Relaxed crystal structures

Sc4O4Se3 (Amm2), relaxed in r2SCAN+rVV10:
{"group": "Amm2", "cell": {"a": 8.023, "b": 3.57, "c": 11.611}, "sites": [["Sc", "2a", 0, 0, 0.0103], ["Sc", "2b", 0.5, 0, 0], ["Sc", "4c", 0.2408, 0, 0.346], ["O", "2a", 0, 0, 0.4245], ["O", "2b", 0.5, 0, 0.4054], ["O", "4c", 0.2459, 0, 0.9391], ["Se", "2a", 0, 0, 0.6984], ["Se", "4c", 0.3489, 0, 0.6707]]}

ScO2 (C2/m), relaxed in r2SCANh:
{"group": "C2/m", "cell": {"a": 6.552, "b": 3.361, "c": 5.738, "beta": 95.83}, "sites": [["Sc", "4i", 0.1787, 0, 0.2256], ["O", "4i", 0.1426, 0, 0.8537], ["O", "4i", 0.4017, 0, 0.5449]]}

Sc2Si2O7 (C2/m), relaxed in r2SCAN+rVV10:
{"group": "C2/m", "cell": {"a": 6.506, "b": 8.468, "c": 4.677, "beta": 102.73}, "sites": [["Sc", "4g", 0, 0.3091, 0], ["Si", "4i", 0.2246, 0, 0.4087], ["O", "2c", 0, 0, 0.5], ["O", "4i", 0.3944, 0, 0.7214], ["O", "8j", 0.2368, 0.1582, 0.2139]]}
